Relaxed structures from a DFT study of these cases:
- interstitial H in OsAl (Pm-3m)
- a neutral Al vacancy in OsAl (Pm-3m); reconstructed, with one Os atom moved from its own site to a site of Al
- H trapped at a vacancy of Al in OsAl (Pm-3m)
- a neutral Os vacancy in OsAl (Pm-3m)
- H trapped at a vacancy of Os in OsAl (Pm-3m)
- H migration by the interstitial mechanism in OsAl (Pm-3m)

They can include metastable forms, forms that only their symmetry keeps from distorting, and reference structures, such as a clean host or a free molecule. Many lattices were held, and may come from another functional. Learned potentials proposed many of the starting structures, and made any amorphous part.

A supercell (54 Al, 1 H and 54 Os atoms), relaxed in r2SCAN:
109
Lattice="8.9931 0 8.9931 0 8.9931 8.9931 0 -8.9931 8.9931" pbc="T T T"
Os 0.004 0.005 2.997
Os 0.004 2.993 2.998
Al 1.487 -1.503 4.508
Al 1.445 1.499 4.589
Os 2.997 -3.001 5.999
Os 3.001 -0.002 5.997
Al 1.499 -4.496 7.493
Al 1.499 -1.499 7.495
Al 4.499 -1.499 7.493
Al 1.496 1.499 7.497
Al 4.499 1.499 7.494
Al 1.499 4.497 7.495
Os 2.997 -2.995 8.989
Os 5.998 -2.991 8.993
Os 2.998 0.001 8.993
Os 5.994 -0.001 8.994
Os 2.998 2.997 8.993
Os 5.994 2.999 8.994
Os 2.997 5.992 8.989
Al 1.445 -7.494 10.399
Al 1.487 -4.493 10.48
Al 4.512 -4.481 10.476
Al 1.501 -1.499 10.491
Al 4.494 -1.499 10.495
Al 7.496 -1.498 10.497
Al 1.499 1.499 10.491
Al 4.497 1.499 10.492
Al 7.495 1.499 10.489
Al 1.5 4.497 10.491
Al 4.494 4.497 10.495
Al 1.487 7.49 10.48
H 2.37 -7.494 11.992
Os 5.995 -5.992 11.991
Os 3.015 -5.926 11.991
Os 0.001 -2.995 11.991
Os 2.995 -3.004 11.991
Os 6 -2.991 11.991
Os 0.003 -0.001 11.991
Os 2.998 0 11.991
Os 5.995 0.002 11.991
Os 0.003 2.999 11.991
Os 2.998 2.998 11.991
Os 5.995 2.996 11.991
Os 0.001 5.993 11.991
Os 2.995 6.002 11.991
Os 6 5.989 11.991
Os 3.015 8.924 11.99
Al 4.508 -7.495 13.496
Al 1.487 -4.493 13.502
Al 4.512 -4.481 13.506
Al 7.493 -4.496 13.487
Al 1.5 -1.499 13.49
Al 4.494 -1.499 13.487
Al 7.497 -1.498 13.485
Al 1.499 1.499 13.491
Al 4.497 1.499 13.489
Al 7.495 1.499 13.492
Al 1.5 4.497 13.49
Al 4.495 4.497 13.487
Al 7.497 4.495 13.485
Al 4.512 7.479 13.506
Os 3.001 -5.994 14.99
Os 5.998 -5.996 14.988
Os 8.992 -5.995 14.986
Os 2.997 -2.994 14.992
Os 5.997 -2.991 14.989
Os 8.991 -2.999 14.99
Os 2.998 0.001 14.989
Os 5.994 -0.001 14.988
Os 8.976 -0.013 15.006
Os 2.998 2.997 14.989
Os 5.994 2.999 14.988
Os 8.976 3.01 15.006
Os 5.997 5.989 14.989
Os 8.991 5.997 14.99
Al 7.489 -7.494 16.483
Al 4.499 -4.496 16.486
Al 7.488 -4.492 16.48
Al 1.499 -1.499 16.486
Al 4.499 -1.499 16.488
Al 7.488 -1.504 16.495
Al 1.496 1.499 16.484
Al 4.499 1.499 16.487
Al 7.489 1.499 16.491
Al 4.499 4.497 16.488
Al 7.488 4.502 16.495
Al 7.488 7.49 16.48
Os 8.976 -5.982 17.969
Os 5.997 -3.005 17.986
Os 8.991 -2.996 17.985
Os 3.001 -0.002 17.985
Os 5.998 0.001 17.986
Os 8.992 -0.001 17.989
Os 3.001 3 17.985
Os 5.998 2.997 17.987
Os 8.992 2.999 17.989
Os 8.991 5.994 17.985
Os 8.976 8.981 17.968
Al 7.497 -4.498 19.49
Al 4.512 -1.514 19.469
Al 7.493 -1.5 19.487
Al 4.508 1.499 19.478
Al 7.494 1.499 19.49
Al 7.493 4.497 19.487
Os 5.996 -0.003 20.984
Al 7.493 -1.499 22.48
Al 7.494 1.499 22.478
Os 5.998 0.001 23.981
Os 8.992 -0.001 23.979

A supercell (53 Al, 1 H and 54 Os atoms), relaxed in r2SCAN:
108
Lattice="8.9931 0 8.9931 0 8.9931 8.9931 0 -8.9931 8.9931" pbc="T T T"
Os 1.575 1.575 4.27
Al 1.496 -1.536 4.505
Os 0.065 0.065 5.93
Os 3.003 -2.998 6
Os 2.997 -0.001 5.992
Os 5.997 -0.013 6.012
Os 2.987 2.987 5.997
Al 1.487 -4.488 7.491
Al 1.502 -1.496 7.489
Al 4.495 -1.513 7.508
Al 1.499 1.499 7.513
Al 4.502 1.496 7.492
Al 1.496 4.502 7.492
Os 0.013 -5.989 9.026
Os 0.005 -2.995 8.989
Os 2.997 -3.012 9.008
Os 5.98 -3.013 8.996
Os 0 0 8.98
Os 3.002 0.001 8.992
Os 5.99 0.003 8.986
Os 8.986 -0.008 9.015
Os 0.001 3.002 8.992
Os 3.003 3.003 8.994
Os 0.003 5.99 8.986
Al 1.512 -7.481 10.482
Al 1.519 -4.493 10.504
Al 4.473 -4.52 10.527
Al 1.486 -1.493 10.485
Al 4.505 -1.496 10.485
Al 7.462 -1.532 10.473
Al 1.498 1.498 10.497
Al 4.495 1.502 10.498
Al 7.473 1.492 10.481
Al 1.502 4.495 10.498
Al 4.501 4.501 10.493
Al 1.492 7.473 10.481
Os 0.007 -3.022 11.983
Os 2.998 -2.962 11.995
Os 5.981 -3.012 11.987
Os 8.99 -2.995 11.984
Os 2.998 0.004 11.993
Os 5.998 -0.003 11.985
Os 8.969 -0.024 11.979
Os 0.004 2.998 11.993
Os 2.997 2.997 11.994
Os 5.994 3.001 11.99
Os 8.976 2.992 11.999
Os 3.001 5.994 11.99
Os 5.997 5.997 11.994
Os 2.992 8.976 11.999
H 2.917 -6.076 13.248
Al 4.54 -7.51 13.502
Al 1.483 -4.454 13.502
Al 4.52 -4.474 13.49
Al 7.5 -4.477 13.5
Al 1.48 -1.493 13.501
Al 4.516 -1.493 13.5
Al 7.489 -1.504 13.492
Al 1.492 1.492 13.489
Al 4.499 1.497 13.489
Al 7.457 1.495 13.498
Al 1.497 4.499 13.489
Al 4.499 4.499 13.487
Al 7.479 4.513 13.502
Al 4.513 7.479 13.502
Os 5.988 -5.991 14.976
Os 3.002 -3.005 14.976
Os 6.005 -2.989 15
Os 8.992 -2.989 14.996
Os 2.997 0.002 14.987
Os 6.004 -0.002 14.996
Os 0.002 2.998 14.987
Os 2.994 2.994 14.983
Os 5.995 3.003 14.994
Os 8.992 2.997 14.985
Os 5.999 5.999 14.997
Os 8.98 5.997 15.006
Al 7.502 -7.484 16.492
Al 4.509 -4.484 16.492
Al 7.502 -4.507 16.488
Al 1.509 -1.491 16.492
Al 4.487 -1.491 16.488
Al 7.51 -1.483 16.477
Al 1.484 1.484 16.488
Al 4.505 1.487 16.484
Al 7.498 1.501 16.482
Al 4.501 4.501 16.484
Al 7.48 4.495 16.501
Al 7.489 7.489 16.505
Os 5.994 -5.997 17.98
Os 2.996 -2.999 17.98
Os 6.003 -2.99 17.965
Os 3.004 0.013 18.019
Os 5.998 0.005 17.982
Os 2.998 2.998 17.959
Os 5.981 2.997 18.002
Al 7.462 -4.467 19.461
Al 4.526 -1.531 19.461
Al 7.494 -1.499 19.489
Al 4.5 1.519 19.497
Al 7.501 1.486 19.478
Al 7.497 4.505 19.478
Os 5.971 0.007 20.977
Os 8.991 -0.002 20.981
Os 6.031 2.998 20.989
Al 7.493 -1.5 22.47
Al 7.5 1.48 22.494
Os 8.982 -0.011 23.996

A supercell (53 Al, 1 H and 54 Os atoms), relaxed in r2SCAN:
108
Lattice="8.9931 0 8.9931 0 8.9931 8.9931 0 -8.9931 8.9931" pbc="T T T"
Os 0.018 -0.003 0.033
Os 0.017 -2.967 2.991
Os 0.005 0.025 3.02
Os 1.668 1.322 4.333
Al 1.518 -1.509 4.481
Os 0.079 2.918 5.917
Os 2.995 -2.972 5.987
Os 2.982 0.019 6.003
Os 5.958 -0.003 5.997
Os 2.994 3.016 6.012
Al 1.5 -4.498 7.49
Al 1.486 -1.508 7.506
Al 4.519 -1.528 7.521
Al 1.492 1.501 7.521
Al 4.506 1.514 7.505
Al 1.486 4.496 7.488
Os 2.994 -6.006 9.015
Os 2.991 -3 8.992
Os 2.999 0.002 9
Os 5.998 0.004 8.995
Os 2.998 2.999 8.989
Os 0.002 5.994 8.993
Os 2.988 6.003 9
Al 1.52 -7.507 10.493
Al 1.489 -4.483 10.493
Al 4.516 -4.471 10.472
Al 1.501 -1.499 10.497
Al 4.502 -1.506 10.488
Al 7.471 -1.521 10.476
Al 1.495 1.503 10.498
Al 4.5 1.501 10.493
Al 7.483 1.508 10.489
Al 1.481 4.486 10.487
Al 4.504 4.488 10.479
Al 1.526 7.497 10.499
Os 2.977 -5.997 12.014
Os 5.961 -5.995 11.986
Os 3.002 -2.993 11.99
Os 5.997 -2.995 11.991
Os 0.001 -0.002 11.988
Os 3.004 0.005 11.995
Os 5.998 -0.004 11.987
Os 3.001 2.988 11.994
Os 5.996 2.999 11.985
Os 8.986 3.004 11.99
Os 2.999 5.953 11.986
Os 5.975 5.992 11.988
Al 4.51 -7.474 13.506
Al 1.49 -4.46 13.487
Al 4.507 -4.482 13.499
Al 7.494 -4.491 13.473
Al 1.496 -1.501 13.489
Al 4.502 -1.505 13.488
Al 7.483 -1.51 13.492
Al 1.491 1.502 13.491
Al 4.505 1.503 13.493
Al 7.459 1.503 13.49
Al 1.481 4.493 13.499
Al 4.51 4.492 13.506
Al 7.498 4.492 13.487
Al 4.511 7.458 13.499
Os 5.994 -5.983 15
Os 8.978 -5.989 14.992
Os 3 -3 14.99
Os 6.004 -3.004 14.991
Os 8.987 -2.983 14.992
Os 3.002 0.001 14.979
Os 5.998 -0.008 14.99
Os 8.982 -0.005 14.997
Os 2.995 2.998 14.984
Os 6.008 3.004 14.992
Os 6.01 5.985 14.998
Os 8.985 5.991 14.987
Al 7.499 -7.505 16.488
Al 4.503 -4.479 16.502
Al 7.501 -4.493 16.492
Al 1.48 -1.511 16.476
Al 4.506 -1.52 16.479
Al 7.479 -1.506 16.502
Al 1.479 1.514 16.478
Al 4.508 1.522 16.475
Al 7.497 1.502 16.478
Al 4.485 4.494 16.485
Al 7.522 4.478 16.468
Al 7.499 7.505 16.489
Os 3 -0.002 17.937
Os 6.002 -5.995 17.981
Os 8.99 -5.993 18.002
Os 5.997 -2.998 17.988
Os 8.991 -2.997 17.989
Os 5.971 0.001 17.982
Os 8.985 -0.003 17.987
Os 6.007 3.004 17.978
Os 8.987 2.994 17.979
Os 6.012 5.98 17.973
Al 7.48 -4.484 19.485
Al 4.488 -1.512 19.477
Al 7.484 -1.499 19.488
Al 4.504 1.51 19.461
Al 7.488 1.504 19.488
Al 7.499 4.497 19.499
Os 8.983 -2.994 20.978
H 4.314 -0.012 20.977
Os 5.976 0.001 20.984
Os 8.987 2.996 20.985
Al 7.485 -1.503 22.483
Al 7.487 1.502 22.483
Os 8.987 -0.002 23.978

A supercell (54 Al, 1 H and 53 Os atoms), relaxed in r2SCAN:
108
Lattice="8.9931 0 8.9931 0 8.9931 8.9931 0 -8.9931 8.9931" pbc="T T T"
Os -0.001 0.001 3.041
Os 2.973 0 2.999
Al 1.508 -1.518 4.504
Al 1.509 1.518 4.504
Os 0.002 0 6.007
Os 2.997 0 5.998
Os 6.012 0 6.014
Al 1.509 -4.489 7.482
Al 1.502 -1.502 7.495
Al 4.493 -1.51 7.489
Al 1.502 1.502 7.494
Al 4.493 1.51 7.489
Al 1.509 4.489 7.482
Os 0 -5.959 8.993
Os 2.976 -5.995 8.993
Os 0.004 -2.99 8.993
Os 2.995 -2.992 8.993
Os 6.01 -2.983 8.993
Os 0.007 0 8.993
Os 2.997 0 8.993
Os 5.968 0 8.993
Os 0.004 2.99 8.993
Os 2.995 2.992 8.993
Os 6.01 2.983 8.993
Os 0.001 5.959 8.993
Os 2.976 5.995 8.993
Al 1.496 -7.475 10.505
Al 1.509 -4.489 10.504
Al 4.497 -4.494 10.477
Al 1.502 -1.502 10.492
Al 4.493 -1.51 10.498
Al 7.512 -1.488 10.475
Al 1.502 1.502 10.492
Al 4.493 1.51 10.497
Al 7.512 1.488 10.475
Al 1.509 4.489 10.504
Al 4.497 4.493 10.477
Al 1.495 7.475 10.506
Os 3.005 -5.99 11.996
Os 5.987 -5.996 11.989
Os 3.004 -3.003 11.996
Os 5.996 -2.995 11.986
Os 8.985 -2.987 11.98
Os 0.002 0 11.979
Os 2.997 0 11.988
Os 6.012 0 11.973
Os 3.004 3.002 11.996
Os 5.996 2.995 11.986
Os 8.985 2.986 11.98
Os 3.005 5.99 11.996
Os 5.987 5.996 11.989
Al 4.499 -7.504 13.492
Al 1.488 -4.497 13.489
Al 4.506 -4.497 13.49
Al 7.494 -4.496 13.49
Al 1.509 -1.518 13.482
Al 4.499 -1.489 13.487
Al 7.477 -1.51 13.498
Al 1.509 1.518 13.482
Al 4.499 1.489 13.487
Al 7.476 1.51 13.498
Al 1.488 4.496 13.489
Al 4.506 4.497 13.49
Al 7.494 4.497 13.489
Al 4.499 7.504 13.492
Os -0.001 0 14.945
Os 3.004 -5.99 14.983
Os 5.996 -5.998 14.993
Os 8.985 -6.006 14.999
Os 3.005 -3.004 14.983
Os 5.987 -2.997 14.99
Os 8.99 -2.996 14.991
Os 2.973 0 14.988
Os 5.992 0 14.995
Os 3.005 3.004 14.983
Os 5.987 2.998 14.99
Os 8.989 2.996 14.991
Os 3.004 5.991 14.983
Os 5.996 5.998 14.993
Os 8.985 6.006 14.999
Al 7.513 -7.505 16.504
Al 4.497 -4.5 16.502
Al 7.479 -4.489 16.483
Al 1.496 -1.519 16.474
Al 4.489 -1.501 16.489
Al 7.492 -1.5 16.491
Al 1.495 1.518 16.474
Al 4.489 1.501 16.489
Al 7.492 1.5 16.491
Al 4.497 4.5 16.502
Al 7.479 4.489 16.483
Al 7.512 7.505 16.504
Os 5.991 -2.992 17.986
H 1.305 -0.001 17.987
Os 2.972 0 17.986
Os 5.995 0 17.986
Os 5.991 2.992 17.986
Al 7.479 -4.489 19.489
Al 4.489 -1.501 19.483
Al 7.492 -1.5 19.481
Al 4.488 1.501 19.483
Al 7.492 1.5 19.481
Al 7.478 4.489 19.489
Os 8.989 -2.996 20.981
Os 5.991 0 20.978
Os 8.989 2.996 20.981
Al 7.477 -1.51 22.475
Al 7.477 1.51 22.475
